Relaxed structures: Hf6Sb2As

The outermost plane of Hf on both faces of a (10-10) film of Hf6Sb2As was replaced by Ti, Zr or Nb. The film has 18 atoms in its cell. They relaxed, at the in-plane lattice that an earlier step gave it.

A (10-10) film of Hf6Sb2As, about 13 Å thick (on the ordered crystal's own axes), relaxed in PBEsol:
18
Lattice="3.8023 0 0 0 7.4627 0 0 0 24.5318" pbc="T T F"
Hf 1.901 2.261 6.748
Sb 0 7.452 6.831
Hf 0 4.631 7.291
As 1.901 3.836 8.972
Hf 1.901 6.652 9.016
Hf 0 1.95 9.057
Hf 0 4.608 10.652
Sb 0 7.43 11.148
Hf 1.901 2.225 11.583
Hf 1.901 5.956 12.948
Sb 0 3.698 13.384
Hf 0 0.876 13.879
Hf 1.901 2.921 15.516
Hf 0 5.681 15.475
As 1.901 0.105 15.56
Hf 0 0.9 17.24
Sb 0 3.721 17.701
Hf 1.901 5.992 17.784

A (10-10) film of Hf6Sb2As, about 13 Å thick (on the ordered crystal's own axes), relaxed in r2SCAN:
18
Lattice="3.8023 0 0 0 7.4627 0 0 0 24.5318" pbc="T T F"
Hf 1.901 2.252 6.667
Sb 0 7.447 6.764
Hf 0 4.627 7.197
As 1.901 3.853 8.907
Hf 0 1.949 9.02
Hf 1.901 6.674 8.981
Hf 0 4.597 10.625
Sb 0 7.426 11.138
Hf 1.901 2.22 11.579
Hf 1.901 5.952 12.952
Sb 0 3.694 13.394
Hf 0 0.866 13.906
Hf 0 5.681 15.512
As 1.901 0.122 15.625
Hf 1.901 2.942 15.551
Hf 0 0.896 17.335
Sb 0 3.716 17.768
Hf 1.901 5.983 17.865

A (10-10) film of Hf6Sb2As, about 13 Å thick (on the ordered crystal's own axes), with Ti for the outermost Hf, spin-polarized, relaxed in PBEsol:
18
Lattice="3.8023 0 0 0 7.4627 0 0 0 24.0364" pbc="T T F"
Sb 0 0.03 6.591
Ti 1.901 2.227 6.674
Hf 0 4.621 7.056
As 1.901 3.829 8.729
Hf 0 1.953 8.808
Hf 1.901 6.649 8.758
Hf 0 4.612 10.404
Sb 0 7.433 10.9
Hf 1.901 2.229 11.341
Hf 1.901 5.96 12.695
Sb 0 3.702 13.137
Hf 0 0.88 13.632
Hf 0 5.684 15.228
As 1.901 0.097 15.307
Hf 1.901 2.917 15.278
Hf 0 0.89 16.98
Sb 0 3.762 17.445
Ti 1.901 5.958 17.362

A (10-10) film of Hf6Sb2As, about 13 Å thick (on the ordered crystal's own axes), with Ti for the outermost Hf, spin-polarized, relaxed in r2SCAN (doubtful):
18
Lattice="3.8023 0 0 0 7.4627 0 0 0 24.0364" pbc="T T F"
Sb 0 7.45 6.506
Ti 1.901 2.186 6.569
Hf 0 4.615 7.011
Hf 0 1.929 8.721
As 1.901 3.853 8.719
Hf 1.901 6.663 8.746
Hf 0 4.629 10.387
Sb 0 7.462 10.89
Hf 1.901 2.26 11.347
Hf 1.901 5.991 12.689
Sb 0 3.73 13.147
Hf 0 0.897 13.65
As 1.901 0.122 15.317
Hf 1.901 2.931 15.291
Hf 0 5.66 15.315
Hf 0 0.884 17.025
Sb 0 3.718 17.53
Ti 1.901 5.917 17.468

A (10-10) film of Hf6Sb2As, about 13 Å thick (on the ordered crystal's own axes), with Zr for the outermost Hf, relaxed in PBEsol:
18
Lattice="3.8023 0 0 0 7.4627 0 0 0 24.0364" pbc="T T F"
Zr 1.901 2.265 6.472
Sb 0 7.459 6.592
Hf 0 4.652 7.065
As 1.901 3.821 8.724
Hf 0 1.944 8.805
Hf 1.901 6.65 8.773
Hf 0 4.604 10.403
Sb 0 7.428 10.903
Hf 1.901 2.223 11.337
Hf 1.901 5.954 12.699
Sb 0 3.696 13.134
Hf 0 0.873 13.634
Hf 0 5.675 15.232
As 1.901 0.09 15.313
Hf 1.901 2.918 15.263
Hf 0 0.921 16.972
Sb 0 3.728 17.445
Zr 1.901 5.996 17.565

A (10-10) film of Hf6Sb2As, about 13 Å thick (on the ordered crystal's own axes), with Zr for the outermost Hf, relaxed in r2SCAN:
18
Lattice="3.8023 0 0 0 7.4627 0 0 0 24.0364" pbc="T T F"
Zr 1.901 2.262 6.377
Sb 0 7.452 6.528
Hf 0 4.65 6.972
As 1.901 3.836 8.66
Hf 1.901 6.667 8.741
Hf 0 1.942 8.764
Hf 0 4.594 10.376
Sb 0 7.424 10.893
Hf 1.901 2.219 11.331
Hf 1.901 5.951 12.705
Sb 0 3.693 13.143
Hf 0 0.862 13.66
Hf 1.901 2.936 15.296
Hf 0 5.673 15.273
As 1.901 0.105 15.377
Hf 0 0.918 17.064
Sb 0 3.721 17.508
Zr 1.901 5.993 17.66

A (10-10) film of Hf6Sb2As, about 13 Å thick (on the ordered crystal's own axes), with Nb for the outermost Hf, relaxed in PBEsol:
18
Lattice="3.8023 0 0 0 7.4627 0 0 0 24.0364" pbc="T T F"
Sb 0 0.026 6.53
Nb 1.901 2.227 6.683
Hf 0 4.593 7.026
Hf 0 1.934 8.787
As 1.901 3.845 8.756
Hf 1.901 6.661 8.754
Hf 0 4.619 10.406
Sb 0 7.439 10.896
Hf 1.901 2.239 11.351
Hf 1.901 5.97 12.685
Sb 0 3.708 13.141
Hf 0 0.888 13.631
Hf 0 5.665 15.25
As 1.901 0.113 15.28
Hf 1.901 2.93 15.283
Hf 0 0.862 17.011
Nb 1.901 5.958 17.354
Sb 0 3.757 17.506

A (10-10) film of Hf6Sb2As, about 13 Å thick (on the ordered crystal's own axes), with Nb for the outermost Hf, relaxed in r2SCAN:
18
Lattice="3.8023 0 0 0 7.4627 0 0 0 24.0364" pbc="T T F"
Sb 0 0.006 6.466
Nb 1.901 2.221 6.588
Hf 0 4.581 6.922
Hf 0 1.932 8.734
As 1.901 3.865 8.689
Hf 1.901 6.683 8.734
Hf 0 4.612 10.377
Sb 0 7.442 10.888
Hf 1.901 2.24 11.345
Hf 1.901 5.971 12.692
Sb 0 3.711 13.148
Hf 0 0.881 13.66
As 1.901 0.134 15.348
Hf 1.901 2.952 15.302
Hf 0 5.663 15.302
Hf 0 0.849 17.114
Nb 1.901 5.953 17.449
Sb 0 3.737 17.57
